Relaxed crystal structures

ThMnCoSn2 (P4/nmm), relaxed in r2SCAN:
{"group": "P4/nmm", "origin": 2, "cell": {"a": 4.365, "c": 11.075}, "sites": [["Mn", "2a", 0.75, 0.25, 0], ["Sn", "2b", 0.75, 0.25, 0.5], ["Sn", "2c", 0.25, 0.25, 0.1528], ["Co", "2c", 0.25, 0.25, 0.3781], ["Th", "2c", 0.25, 0.25, 0.7278]]}

Hf2MnCo (P4/mmm), relaxed in r2SCAN:
{"group": "P4/mmm", "cell": {"a": 3.149, "c": 6.279}, "sites": [["Mn", "1a", 0, 0, 0], ["Co", "1b", 0, 0, 0.5], ["Hf", "2h", 0.5, 0.5, 0.2452]]}

PaMnCoSi2 (P4/nmm), relaxed in r2SCAN:
{"group": "P4/nmm", "origin": 2, "cell": {"a": 3.932, "c": 9.812}, "sites": [["Mn", "2a", 0.75, 0.25, 0], ["Co", "2b", 0.75, 0.25, 0.5], ["Si", "2c", 0.25, 0.25, 0.1393], ["Si", "2c", 0.25, 0.25, 0.3838], ["Pa", "2c", 0.25, 0.25, 0.7335]]}
